Relaxed surfaces of GeNb6O16 (C2/c)

Miller indices refer to the conventional cell with roughly a = 41.7 Å, b = 4.9 Å, c = 5.6 Å, beta = 97.0°. A slab's termination, or an adsorbate's site, needn't be the most stable one. Unless it was free, the lattice is the bulk crystal's, which may come from another functional.

A (71-1) slab (8 Ge, 48 Nb and 128 O atoms), relaxed in r2SCAN:
184
Lattice="7.4106 0 0 1.7038 23.6352 0 0 0 27.93" pbc="T T F"
O 5.516 14.347 7.426
O 6.238 17.12 7.379
O 6.023 7.542 7.845
O 6.508 10.504 7.792
O 1.535 14.054 7.833
O 3.141 16.143 7.896
O 3.721 18.963 7.982
O 6.949 3.677 8.198
Nb 3.753 14.31 8.211
O 6.421 0.713 8.315
O 2.021 7.275 8.322
O 3.708 9.362 8.309
O 3.765 12.349 8.298
Nb 7.219 14.298 8.386
Nb 4.231 7.528 8.634
O 2.505 0.488 8.663
O 4.225 5.55 8.692
O 8.48 18.09 8.713
O 4.159 2.572 8.752
Nb 7.678 7.44 8.845
Nb 2.858 17.66 8.976
Nb 6.538 17.701 8.96
O 6.092 19.661 9.006
Ge 4.305 20.413 8.988
Nb 4.591 0.641 9.082
O 1.502 11.021 9.069
Ge 7.593 20.995 9.065
O 6.345 22.391 9.076
Nb 0.719 0.641 9.206
Nb 3.285 10.895 9.377
Nb 6.939 10.864 9.404
O 6.853 12.839 9.428
O 1.935 4.219 9.481
O 7.294 15.76 9.535
Nb 7.39 4.019 9.811
Nb 3.734 4.093 9.759
O 7.282 5.986 9.883
O 4.168 14.601 9.892
O 4.823 17.171 9.912
O 7.636 8.93 9.952
O 4.673 7.798 10.313
O 5.223 10.433 10.342
O 0.679 2.107 10.357
O 2.159 22.922 10.357
O 3.134 19.197 10.501
O 2.373 16.504 10.698
O 4.964 0.924 10.82
O 5.656 3.583 10.77
O 3.304 12.165 11.027
O 7.767 20.704 10.956
O 2.788 9.574 11.075
O 7.356 17.879 11.184
O 3.754 5.366 11.42
O 3.188 2.793 11.54
O 7.849 11.098 11.601
O 8.262 14.083 11.647
Nb 8.121 16.008 11.6
Nb 4.372 16.074 11.566
O 6.104 15.715 11.918
Nb 1.154 9.192 12.015
Nb 4.78 9.253 11.986
O 5.338 19.781 11.976
O 0.816 4.24 12.052
O 1.258 7.256 12.058
Nb 7.15 19.503 12.205
O 6.522 8.946 12.331
O 5.744 12.865 12.307
Nb 3.39 19.551 12.317
Ge 1.899 22.818 12.272
O 1.752 0.423 12.442
Nb 1.557 2.406 12.448
Nb 5.195 2.411 12.361
O 3.113 21.377 12.359
O 3.602 14.587 12.54
Ge 5.134 23.017 12.605
O 6.93 1.986 12.723
Nb 7.504 12.649 12.668
Nb 3.742 12.703 12.692
O 4.099 17.54 12.744
O 6.174 6.059 12.757
O 4.03 7.775 12.962
Nb 0.517 5.848 13.107
Nb 4.146 5.881 13.097
O 1.656 19.024 13.109
O 4.488 10.718 13.167
O 8.583 16.438 13.276
O 4.301 0.995 13.417
O 4.935 3.898 13.54
O 2.08 12.248 13.602
O 1.619 9.638 13.682
O 7.193 20.887 13.75
O 2.499 5.422 13.976
O 6.615 18.213 13.954
O 1.921 2.748 14.18
O 7.495 13.997 14.248
O 7.035 11.387 14.328
O 4.18 19.737 14.39
O 4.813 22.64 14.513
O 0.531 7.197 14.654
O 7.458 4.611 14.821
O 4.626 12.917 14.763
Nb 4.969 17.754 14.833
Nb 8.597 17.787 14.823
O 5.084 15.86 14.968
O 5.016 6.095 15.186
Nb 5.372 10.932 15.238
O 2.941 17.576 15.173
O 2.184 21.649 15.207
Ge 3.981 0.618 15.325
Nb 1.611 10.987 15.262
O 5.513 9.048 15.39
Nb 7.558 21.23 15.482
O 7.363 23.213 15.488
O 6.002 2.258 15.571
Nb 5.724 4.084 15.613
O 3.371 10.77 15.623
O 2.592 14.689 15.599
Nb 3.919 21.225 15.569
Ge 7.215 0.817 15.658
Nb 1.965 4.133 15.725
Nb 4.334 14.382 15.944
Nb 7.961 14.443 15.915
O 7.856 16.379 15.871
O 8.299 19.395 15.878
O 3.777 3.854 15.954
O 3.01 7.92 16.012
Nb 0.994 7.628 16.33
O 0.852 9.552 16.283
O 1.266 12.537 16.329
Nb 4.742 7.561 16.364
O 5.927 20.842 16.39
O 5.361 18.269 16.51
O 1.758 5.756 16.746
O 5.81 11.47 16.903
O 6.327 14.061 16.855
O 1.347 2.931 16.974
O 4.151 22.711 17.11
O 6.741 7.131 17.232
O 3.458 20.052 17.16
O 5.98 4.439 17.429
O 6.955 0.714 17.573
O 3.891 13.202 17.588
O 4.442 15.837 17.617
O 8.436 21.528 17.573
O 4.291 6.465 18.018
O 4.947 9.034 18.038
O 1.479 14.705 17.978
O 1.833 17.649 18.047
Nb 1.725 19.616 18.119
Nb 5.38 19.543 18.171
O 1.82 7.875 18.395
O 7.18 19.416 18.449
O 2.261 10.796 18.502
Nb 2.175 12.772 18.526
Nb 5.829 12.74 18.553
Nb 8.395 22.994 18.724
Nb 4.523 22.995 18.848
O 2.769 1.244 18.854
Ge 1.521 2.64 18.865
Ge 4.81 3.222 18.942
O 3.023 3.974 18.924
O 7.612 12.614 18.861
Nb 2.576 5.935 18.97
Nb 6.256 5.975 18.954
Nb 1.437 16.195 19.085
O 0.634 5.545 19.217
O 4.889 18.085 19.238
O 4.955 21.064 19.178
Nb 4.884 16.107 19.296
O 6.609 23.147 19.267
Nb 1.895 9.337 19.544
O 5.349 11.287 19.632
O 5.406 14.273 19.621
O 7.093 16.36 19.608
O 2.694 22.922 19.615
Nb 5.361 9.326 19.719
O 2.166 19.958 19.732
O 5.393 4.672 19.948
O 5.974 7.492 20.034
O 7.58 9.581 20.097
O 2.606 13.131 20.138
O 3.092 16.093 20.085
O 3.599 9.288 20.504
O 2.877 6.515 20.55

A (20-1) slab (4 Ge, 24 Nb and 64 O atoms), relaxed in r2SCAN:
92
Lattice="4.8907 0 0 2.4454 21.0165 0 0 0 27.0346" pbc="T T F"
O 4.868 16.232 7.326
O 2.276 9.952 7.892
O 2.435 17.338 8.126
O 5.638 20.307 8.247
O 4.626 3.485 8.5
O 3.379 14.165 8.631
Nb 3.87 16.084 8.69
O 4.747 11.068 8.752
Nb 6.22 18.668 8.886
Ge 1.876 0.36 9.209
O 2.239 4.831 9.301
O 5.734 7.898 9.254
Nb 1.33 9.814 9.293
Nb 3.695 12.457 9.427
O 4.636 17.915 9.541
O 2.856 1.753 9.9
Nb 3.658 3.484 9.898
Nb 1.18 6.171 10.018
O 2.096 11.713 10.066
O 5.286 15.514 10.092
O 2.313 19.206 10.3
O 4.497 5.362 10.657
O 2.783 9.262 10.653
O 4.611 12.85 10.899
O 2.817 16.657 10.981
O 4.62 20.181 11.144
O 5.104 2.828 11.284
O 2.112 6.53 11.493
Nb 3.766 18.448 11.489
O 5.227 10.32 11.551
Nb 6.202 15.68 11.647
O 1.986 13.906 11.857
O 2.682 3.979 12.122
Nb 6.152 12.119 12.088
Nb 3.712 9.358 12.212
O 5.297 17.517 12.205
Ge 3.397 0.052 12.327
O 4.371 7.569 12.397
Nb 3.653 5.784 12.65
Nb 1.192 2.988 12.798
O 2.807 11.198 12.776
O 4.644 15.091 12.877
O 2.766 18.704 12.988
O 1.984 1.194 13.143
O 5.178 4.808 13.341
O 2.146 8.759 13.439
O 5.19 12.257 13.595
O 2.158 16.209 13.693
O 5.352 19.822 13.891
O 4.57 2.313 14.047
O 2.692 5.926 14.158
Nb 6.144 18.028 14.237
O 4.529 9.819 14.258
Nb 3.684 15.233 14.385
O 2.966 13.448 14.638
Ge 3.939 20.965 14.708
O 2.039 3.5 14.829
Nb 3.624 11.659 14.823
Nb 1.184 8.897 14.946
O 4.655 17.037 14.912
O 5.35 7.11 15.178
Nb 1.134 5.336 15.388
Nb 3.57 2.569 15.545
O 2.109 10.697 15.484
O 5.224 14.487 15.542
O 2.232 18.189 15.751
O 2.716 0.836 15.89
O 4.519 4.359 16.053
O 2.725 8.166 16.136
O 4.553 11.755 16.381
O 2.839 15.655 16.378
O 5.023 1.811 16.735
O 2.05 5.503 16.943
O 5.24 9.304 16.968
Nb 6.156 14.846 17.016
Nb 3.678 17.532 17.136
O 4.48 19.264 17.135
O 2.7 3.101 17.493
Nb 3.641 8.559 17.608
Nb 6.006 11.203 17.742
O 5.097 16.185 17.733
O 1.602 13.118 17.781
Ge 5.46 20.657 17.825
Nb 1.116 2.348 18.149
Nb 3.466 4.933 18.344
O 2.589 9.949 18.282
O 3.957 6.851 18.403
O 2.71 17.532 18.535
O 1.698 0.709 18.788
O 4.901 3.678 18.908
O 5.06 11.064 19.143
O 2.468 4.784 19.709

A (51-1) slab (6 Ge, 36 Nb and 96 O atoms), relaxed in r2SCAN:
138
Lattice="7.4106 0 0 -2.479 22.1216 0 0 0 25.7362" pbc="T T F"
O 6.557 1.595 7.36
O -0.472 4.597 7.697
O 2.584 1.185 7.776
O 2.438 21.627 7.835
O 6.061 8.353 7.93
Ge 3.901 20.484 7.889
O 4.235 3.302 8.026
Nb 4.614 1.347 8.117
Nb 0.751 1.32 8.28
O -0.876 11.325 8.311
O 4.238 6.264 8.442
O 2.052 8.036 8.354
O 5.608 15.176 8.543
O 3.747 10.091 8.621
Nb 4.258 8.233 8.69
Nb 0.303 8.121 8.909
O -1.262 18.12 8.897
O 1.961 4.778 8.988
O 1.611 14.831 8.952
O 3.817 13.062 9.063
O -2.198 21.852 9.089
O 3.267 16.873 9.24
Nb -0.01 4.611 9.338
Nb 3.76 4.65 9.26
Nb 3.826 15.03 9.303
Nb -0.129 14.96 9.519
O 3.567 19.702 9.534
O 0.674 2.614 9.596
O 1.535 11.617 9.614
O -0.061 6.535 9.746
O 4.988 1.382 9.863
Nb 3.318 11.465 9.896
Nb -0.44 11.418 9.96
O 5.676 4.018 10.199
O 0.259 9.429 10.227
O -0.505 13.355 10.321
O 1.134 18.527 10.272
O 4.693 8.252 10.392
Nb -0.837 18.311 10.547
Nb 2.927 18.264 10.513
O 3.202 3.109 10.833
O 5.239 10.858 10.799
O -0.133 16.256 10.842
O 4.261 15.061 11.011
O -1.08 20.148 10.973
O 3.745 5.69 11.077
Ge -2.281 21.526 11.109
O 1.755 0.643 11.341
O 2.796 9.902 11.414
O 4.815 17.647 11.4
Ge 0.94 21.658 11.434
Nb 5.207 2.619 11.631
O 0.863 4.502 11.577
Nb 1.582 2.596 11.708
O 3.298 12.508 11.692
O 6.963 2.18 11.92
O 1.294 7.468 12.138
O 2.379 16.754 12.052
O 0.468 11.36 12.173
Nb 1.184 9.37 12.322
Nb 4.797 9.448 12.255
O 2.957 19.426 12.275
O 4.32 1.053 12.457
O 6.21 6.185 12.554
O -0.86 9.125 12.569
O 0.876 14.295 12.737
Nb 4.169 5.931 12.805
Nb 4.392 16.263 12.836
O 0.02 18.19 12.803
O 4.912 3.932 12.933
Nb 0.54 5.858 12.9
Nb 0.762 16.191 12.931
O 4.055 7.827 12.999
O 5.791 12.997 13.167
O -1.278 15.936 13.182
O 0.612 21.069 13.279
Nb 3.747 12.752 13.414
O 1.975 2.696 13.461
Nb 0.135 12.673 13.482
O 4.463 10.761 13.563
O 3.638 14.653 13.598
O 2.552 5.368 13.685
O -2.031 19.942 13.816
O 1.633 9.614 14.044
Nb 3.35 19.526 14.028
Nb -0.275 19.503 14.106
O 4.068 17.62 14.16
Ge 3.992 0.464 14.302
O 0.116 4.474 14.336
O 2.136 12.22 14.322
O 3.176 21.478 14.395
Ge 7.212 0.596 14.628
O 0.671 7.06 14.725
O 1.187 16.432 14.659
O 6.012 1.973 14.763
O 5.064 5.865 14.894
O -0.308 11.264 14.938
O 1.73 19.012 14.903
Nb 5.768 3.811 15.189
Nb 2.005 3.858 15.223
O 0.239 13.869 15.344
O 5.437 8.766 15.416
O 3.798 3.595 15.464
O 4.673 12.693 15.509
O -0.744 18.103 15.537
Nb 1.614 10.657 15.84
Nb 5.371 10.704 15.777
O -0.057 20.74 15.873
O 4.992 15.587 15.99
O 3.397 10.505 16.122
O 4.257 19.508 16.14
O 1.365 2.42 16.202
Nb 5.061 7.161 16.217
Nb 1.106 7.091 16.433
Nb 4.941 17.511 16.398
O 1.665 5.248 16.496
Nb 1.171 17.471 16.476
O 7.129 0.27 16.647
O 1.114 9.059 16.674
O 2.971 17.344 16.748
O 6.194 4.002 16.839
O 3.321 7.291 16.785
Nb 4.628 14 16.828
Nb 0.674 13.889 17.047
O 1.185 12.03 17.115
O -0.677 6.945 17.193
O 0.694 15.858 17.294
O 5.807 10.797 17.425
O 2.88 14.086 17.383
Nb 4.18 20.801 17.456
Nb 0.318 20.775 17.619
O 0.696 18.82 17.71
Ge 1.031 1.637 17.847
O -1.13 13.768 17.806
O 2.494 0.494 17.901
O 5.404 17.524 18.039
O 2.348 20.937 17.961
O -1.626 20.526 18.377

A (71-2) slab (10 Ge, 60 Nb and 160 O atoms), relaxed in r2SCAN with the first 98 atoms held:
230
Lattice="11.255 0 0 -4.8201 21.7319 0 0 0 28.0879" pbc="T T F"
Nb 6.992 11.191 11.613
O 1.367 0.118 11.665
O -1.955 18.154 11.687
O 9.886 1.453 11.774
Nb 0.939 8.417 11.849
O 6.564 19.489 11.796
O 6.303 0.233 12.041
O 3.875 1.517 11.983
O 4.939 3.98 12.017
O 7.598 2.867 12.09
Nb 0.503 4.869 12.126
Nb 5.823 2.059 12.275
O 9.991 4.076 12.33
O 0.137 6.739 12.305
Nb 5.668 17.893 12.312
O 1.409 2.961 12.396
O 2.486 5.356 12.405
O 8.616 8.205 12.441
Nb -0.387 15.103 12.527
Ge 3.018 20.895 12.466
O 7.658 5.432 12.653
O 2.521 8.283 12.695
O 3.626 10.676 12.697
O 4.873 6.888 12.79
O 6.28 9.539 12.752
Nb -0.83 11.556 12.807
Nb 4.511 8.759 12.968
O 8.655 10.776 13.022
O -1.192 13.428 12.985
O 0.055 9.639 13.078
O 1.16 12.032 13.079
O 7.278 14.883 13.122
Nb 4.068 5.213 13.248
O 6.32 12.11 13.333
Ge -4.157 21.153 13.308
O 1.194 14.959 13.37
O 4.945 16.239 13.445
O 2.272 17.354 13.379
Nb 9.268 2.423 13.463
O 3.544 13.576 13.47
Nb -2.142 18.256 13.5
Nb 3.178 15.446 13.649
O 7.338 17.448 13.684
O -2.622 20.082 13.733
O -1.258 16.335 13.758
O -0.194 18.798 13.791
Nb 2.741 11.899 13.926
O 8.372 0.826 13.978
O 5.049 18.862 14.001
O 5.636 2.161 14.087
O 2.314 20.197 14.11
Nb 7.944 9.125 14.162
O -0.376 2.225 14.296
O 0.688 4.688 14.33
O 2.052 0.942 14.355
O 3.348 3.576 14.404
Nb 7.507 5.578 14.439
Nb 1.573 2.767 14.588
O 5.74 4.784 14.643
O 7.142 7.448 14.618
Nb 1.418 18.601 14.625
O 8.413 3.669 14.709
O 9.491 6.064 14.718
O 4.365 8.913 14.754
Nb 6.617 15.811 14.84
Ge -1.232 21.603 14.779
O 3.408 6.14 14.966
O -1.729 8.991 15.009
O -0.625 11.385 15.01
O 0.623 7.596 15.103
O 2.03 10.248 15.066
Nb 6.175 12.265 15.12
Nb 0.26 9.467 15.281
O 4.405 11.484 15.336
O 5.812 14.136 15.298
O 7.059 10.347 15.391
O 8.164 12.741 15.393
O 3.027 15.592 15.435
Ge 7.667 0.129 15.622
Nb -0.182 5.921 15.561
O 2.07 12.818 15.647
O -3.056 15.667 15.683
O -1.978 18.063 15.692
Nb 5.017 3.131 15.776
O -0.707 14.284 15.783
O 0.695 16.948 15.758
Nb 4.862 18.965 15.813
Nb -1.072 16.154 15.962
O 3.087 18.156 15.998
O 4.383 20.79 16.047
O 5.746 17.043 16.071
O 6.811 19.507 16.105
Nb -1.509 12.607 16.239
O 4.121 1.534 16.291
O 0.799 19.571 16.314
O 1.386 2.87 16.401
O -1.937 20.906 16.423
Nb 3.694 9.833 16.475
O 3.211 0.715 6.405
O 2.116 3.035 7.457
O -0.585 3.898 7.576
O 5.614 1.132 7.66
Nb 3.52 1.749 7.717
O 1.408 5.931 7.869
O 3.831 7.921 8.045
O 4.696 3.584 8.051
O 0.834 9.111 8.104
Ge 1.075 18.931 8.27
Nb 1.925 7.621 8.403
O -1.667 10.346 8.365
Nb 0.859 4.039 8.454
O 0.306 12.343 8.601
O 3.476 10.779 8.704
O 2.482 14.589 8.804
O -0.494 15.599 8.797
O -2.869 17.211 8.987
O 8.306 0.945 9.074
Nb 0.618 14.13 9.12
Nb 6.481 0.748 9.162
Nb -0.189 10.484 9.185
O 2.938 0.904 9.347
O 2.138 17.808 9.363
O 1.186 20.627 9.397
Nb 5.019 7.684 9.516
O -0.387 18.638 9.497
O 6.834 7.78 9.567
O 0.531 2.277 9.678
Nb 4.811 4.07 9.771
O 5.852 21.419 9.75
O 9.228 3.315 9.852
O 4.448 5.986 9.915
Nb -1.468 17.026 9.935
Nb 10.082 1.45 9.971
O 6.723 4.578 9.99
O 5.671 2.159 10.159
O 3.049 3.43 10.17
O 1.787 7.452 10.17
O 0.554 4.837 10.321
Nb 3.689 14.335 10.271
O 5.518 14.396 10.295
Ge -3.904 20.439 10.256
O 8.955 6.271 10.38
O -0.75 8.746 10.396
Nb 3.423 10.782 10.421
O 7.907 9.96 10.528
Nb 8.701 8.182 10.652
O 1.648 10.014 10.691
O 5.408 11.262 10.729
O 4.335 8.878 10.777
O 3.078 12.699 10.785
Nb 8.335 4.533 10.881
O 0.416 14.011 10.871
Ge -0.118 20.106 10.856
O -0.721 11.353 11
Nb 2.33 1.781 11.058
O 7.648 12.93 11.107
O -2.101 15.428 11.089
O 6.525 16.617 11.199
Nb 2.106 17.59 11.198
Nb 7.322 14.831 11.343
O 0.41 16.592 11.349
O 4.025 18.066 11.448
O 3.048 15.606 11.455
O 1.432 19.269 11.611
O 9.253 1.755 16.477
O 6.661 2.958 16.64
O 7.637 5.417 16.633
O -0.98 4.432 16.739
Nb 3.364 6.192 16.745
Nb 8.579 3.434 16.889
O 4.16 4.407 16.889
O 1.532 5.596 16.999
O 3.038 8.093 16.981
Nb -2.9 19.243 17.03
O 0.152 9.67 17.088
Ge 10.803 0.918 17.232
O -0.986 7.013 17.216
Nb 2.351 16.491 17.207
O 7.607 8.325 17.303
O 6.35 12.145 17.311
O 5.277 9.761 17.359
O -2.218 11.01 17.397
Nb 1.984 12.842 17.436
O 2.779 11.064 17.56
Nb 7.262 10.242 17.667
O 0.18 12.278 17.692
O 1.73 14.753 17.708
Ge 3.334 0.585 17.832
O 5.168 6.628 17.793
Nb 6.996 6.689 17.817
O -1.124 16.187 17.767
O -2.357 13.572 17.918
O -3.618 17.594 17.918
O 5.014 18.865 17.929
O 3.963 16.445 18.098
Nb 0.604 19.573 18.117
Nb 0.899 3.997 18.153
O 6.237 15.038 18.173
O 1.457 17.708 18.236
Nb 5.875 16.954 18.317
O 0.014 21.336 18.338
O -1.101 18.746 18.41
O 3.852 13.244 18.521
O -0.182 2.386 18.591
Nb 5.667 13.339 18.572
O 9.499 0.397 18.691
O 8.548 3.215 18.725
O -3.508 20.12 18.741
Nb -0.381 10.54 18.903
Nb 4.204 20.276 18.926
Nb -1.187 6.894 18.968
O 2.379 20.079 19.014
O 2.299 3.813 19.101
O -0.075 5.424 19.291
O 8.203 6.435 19.284
O 7.209 10.245 19.384
O -0.875 8.68 19.487
Nb -1.429 16.984 19.634
O 1.098 10.677 19.723
Nb -2.494 13.402 19.685
Ge 9.611 2.093 19.818
O -1.404 11.913 19.984
O 6.854 13.103 20.043
O 5.989 17.44 20.037
O -1.978 15.093 20.219
Nb -4.09 19.275 20.371
O 5.072 19.892 20.427
O 0.015 17.126 20.512
O -2.686 17.988 20.631
O -3.781 20.309 21.683

A (110) slab (6 Ge, 36 Nb and 96 O atoms), relaxed in r2SCAN:
138
Lattice="5.5675 0 0 -2.4229 20.9233 0 0 0 30.0374" pbc="T T F"
O 3.833 12.907 7.405
O 3.001 15.863 7.447
O 0.733 17.58 7.555
O 5.26 2.158 8.187
O 3.269 9.488 8.391
Nb -1.566 14.599 8.449
O 2.922 3.799 8.453
Nb 3.315 11.394 8.456
Nb 2.068 17.216 8.567
O 1.617 11.751 8.874
Ge -1.266 20.098 8.945
O 2.208 6.65 9.03
O 0.169 14.353 9.109
Nb 3.904 2.249 9.234
O 2.633 18.985 9.251
O 0.775 9.328 9.405
O 3.388 0.428 9.496
O -1.476 16.435 9.569
Nb 1.978 4.816 9.744
Nb 2.528 8.31 9.827
O -1.024 11.63 9.801
O 2.867 14.057 9.769
O 1.24 16.486 10.124
O -0.212 18.946 10.2
O 1.885 2.811 10.443
O 0.245 4.959 10.403
O 0.639 0.214 10.478
Nb 0.614 10.819 10.46
Ge 1.552 19.993 10.65
O 4.021 7.925 10.834
Nb 1.218 14.41 10.835
O 4.736 2.662 10.95
Nb -0.61 17.245 10.996
O 3.138 5.082 11.141
O 2.467 10.218 11.116
O 1.015 12.673 11.309
O 1.263 7.766 11.389
Nb 0.977 1.661 11.587
O -0.439 15.124 11.732
O -0.358 10.027 11.904
Nb 4.724 4.443 12.064
O 3.525 17.502 12.128
O 3.733 12.539 12.334
O 2.31 15.088 12.349
Nb -0.213 7.979 12.412
O 0.721 17.448 12.542
O 2.447 1.164 12.641
O 0.835 3.621 12.808
Nb 3.355 10.75 12.801
O -0.565 6.143 12.852
O 5.244 1.158 13.084
Nb -1.431 14.212 13.201
O 3.646 3.538 13.405
O 3.484 8.676 13.372
Nb 2.154 16.857 13.497
O 1.864 10.942 13.791
O 2.186 6.036 13.919
O 0.696 8.586 14.046
Nb 3.743 1.449 14.085
O 0.024 13.634 14.104
Ge -1.181 19.503 14.073
O -1.586 15.905 14.299
Nb 1.809 4.218 14.411
O -0.924 10.883 14.356
O 2.629 18.45 14.469
O 2.797 13.573 14.61
Nb 2.586 7.694 14.773
O 1.006 20.694 14.816
O 1.207 15.849 14.916
O 1.938 2.216 15.121
O -0.285 18.295 15.221
Nb 0.559 10.371 15.264
O 0.348 4.493 15.427
Nb 1.336 13.847 15.626
O -1.907 20.539 15.569
O 4.731 2.16 15.739
O 4.069 7.182 15.681
O 3.12 4.431 15.933
O 2.449 9.479 15.991
Nb -0.598 16.617 15.952
Ge 1.903 19.485 15.965
O 0.958 12.029 16.118
O 1.28 7.123 16.246
Nb 0.99 1.208 16.54
O -0.501 14.528 16.632
O -0.339 9.389 16.665
Nb 4.575 3.853 16.836
O 3.468 16.907 16.953
Nb -0.21 7.316 17.237
O 3.71 11.922 17.185
O 2.31 14.444 17.229
O 0.698 16.901 17.397
O 2.424 0.617 17.496
Nb 3.358 10.086 17.625
O 0.835 2.977 17.689
O -0.589 5.526 17.703
O 5.187 0.563 17.909
Nb 3.988 13.622 17.973
O 3.502 8.038 18.134
O 3.584 2.941 18.306
Nb 2.167 16.404 18.45
O 1.882 10.299 18.649
O 2.13 5.392 18.729
O 0.677 7.847 18.921
O 0.007 12.983 18.897
Nb 3.755 0.82 19.042
O -1.591 15.403 19.087
Nb 1.927 3.656 19.202
O -0.877 10.14 19.204
Ge -0.83 18.995 19.387
Nb 2.531 7.247 19.578
O 2.9 13.106 19.634
O 1.26 15.254 19.594
O 2.505 17.851 19.559
O 0.934 20.043 19.837
O 1.905 1.579 19.913
O 4.168 6.435 20.237
Nb 0.616 9.755 20.211
O 0.278 4.009 20.268
Nb 1.166 13.249 20.294
O 4.621 1.631 20.468
O -0.243 17.637 20.541
O 2.369 8.737 20.632
Nb -0.759 15.816 20.803
O -1.911 20.004 20.787
O 2.976 3.712 20.929
O 0.937 11.415 21.007
Ge 1.988 18.891 21.092
O 1.528 6.314 21.164
Nb 1.076 0.849 21.47
Nb 4.71 3.466 21.588
Nb -0.17 6.671 21.581
O -0.124 8.577 21.647
O 0.222 14.267 21.585
O 3.452 15.908 21.85
O 2.412 0.486 22.482
O 0.144 2.203 22.59
O 4.879 5.158 22.632

A (51-1) slab (6 Ge, 36 Nb and 96 O atoms), relaxed in r2SCAN:
138
Lattice="7.4106 0 0 -2.479 22.1216 0 0 0 25.0535" pbc="T T F"
O 1.902 0.109 7.068
O 3.642 14.486 7.236
O 5.651 0.198 7.35
O 3.159 2.429 7.537
O 1.623 6.953 7.489
Ge 0.656 18.334 7.605
Nb 0.209 0.512 7.823
O 0.101 2.3 7.826
Nb 3.797 0.385 7.888
O 5.18 6.929 7.948
O 2.919 9.066 8.016
O -0.102 5.039 8.27
O -0.362 8.896 8.28
O 1.217 13.954 8.279
Nb 0.016 7.031 8.402
Nb 3.435 7.121 8.421
O 1.821 17.182 8.422
O -0.233 11.734 8.712
Nb 3.251 13.789 8.735
O 1.175 20.852 8.7
O 5.21 3.548 8.926
O 3.056 5.188 8.901
O -0.981 15.608 8.916
O -0.473 18.379 9.024
Nb 3.298 3.343 9.115
O 2.689 11.802 9.075
Nb -0.399 13.7 9.114
O 5.052 13.314 9.194
Nb 7.003 3.603 9.334
O 4.872 10.281 9.387
O 0.611 0.208 9.548
O 3.959 1.244 9.504
Nb 2.957 10.08 9.566
Nb -0.722 10.23 9.605
O 4.335 17.402 9.805
O 1.51 2.8 9.991
O 0.558 7.056 10.106
O 3.542 7.895 10.087
Nb -1.287 17.017 10.073
Nb 2.404 17.116 10.186
O 3.098 15.108 10.312
O 1.163 9.603 10.485
O 2.132 18.928 10.543
Ge 0.93 20.382 10.606
O 6.421 1.92 10.705
O 0.187 13.807 10.816
O -0.368 4.509 11.017
O 0.691 16.444 10.979
Ge 4.167 20.46 11.08
O 2.506 21.507 11.129
O 3.999 3.211 11.232
O 6.088 8.614 11.167
Nb 1.019 1.381 11.407
O -0.808 11.253 11.367
Nb 4.792 1.317 11.49
O 5.622 15.543 11.593
O 2.742 0.887 11.718
O 3.627 10.076 11.698
O 4.59 6.107 11.786
O -1.175 18.193 11.791
Nb 4.47 8.011 11.943
Nb 0.686 8.241 11.96
O 4.056 12.976 12.208
Nb 3.941 14.829 12.207
O -2.363 21.922 12.155
O 2.009 4.919 12.276
O 3.204 16.97 12.267
O 2.381 7.841 12.352
Nb 0.235 14.998 12.417
Nb 3.742 4.603 12.637
O 1.595 11.761 12.701
O 0.773 2.632 12.786
Nb 0.036 4.772 12.846
O -0.08 6.625 12.846
O 1.967 14.682 12.778
O 3.861 19.801 12.899
Nb 3.29 11.36 13.093
Nb -0.494 11.59 13.11
O 5.152 1.408 13.263
O -0.613 13.495 13.268
O 1.234 18.714 13.336
O 0.349 9.526 13.355
O 5.765 4.059 13.46
Nb 2.957 18.22 13.647
Nb -0.816 18.284 13.563
O 4.785 8.348 13.687
O -0.023 16.391 13.821
O 5.299 10.988 13.886
O -1.008 20.216 13.925
O 4.345 15.092 14.036
Ge 4.741 21.262 13.973
O 3.286 3.157 14.075
O 3.789 5.794 14.238
O 4.966 17.682 14.348
Ge 0.568 21.341 14.448
O 1.844 0.674 14.511
O 2.814 9.998 14.569
O 0.878 4.493 14.741
Nb 1.573 2.485 14.867
O 3.418 12.545 14.947
Nb 5.264 2.584 14.98
O 0.434 11.707 14.967
O 2.467 16.802 15.063
O 7.052 2.199 15.249
Nb 4.699 9.371 15.449
Nb 1.019 9.521 15.488
O 0.018 18.357 15.55
O 3.365 19.393 15.506
O -0.896 9.32 15.667
Nb 4.384 15.998 15.72
Nb 4.375 5.901 15.939
O 6.335 6.288 15.86
Nb 0.679 16.258 15.938
O 4.45 1.223 16.03
O 1.288 7.799 15.979
O 4.957 3.993 16.138
O -1.234 16.053 16.127
O 0.92 14.414 16.153
Nb 0.726 5.812 16.318
O 4.209 7.867 16.342
O 0.322 20.871 16.354
O 2.155 2.42 16.631
Nb 0.542 12.48 16.632
Nb 3.96 12.57 16.651
O 2.759 5.647 16.774
O 4.338 10.705 16.773
O 4.078 14.562 16.784
O 1.058 10.535 17.038
O -1.203 12.672 17.105
O 3.875 17.301 17.228
Nb 3.768 19.089 17.23
Nb 0.18 19.216 17.165
Ge 3.32 1.267 17.448
O 0.818 17.172 17.516
O 2.353 12.648 17.565
O -1.674 19.403 17.703
O 0.334 5.115 17.817
O 2.074 19.492 17.985
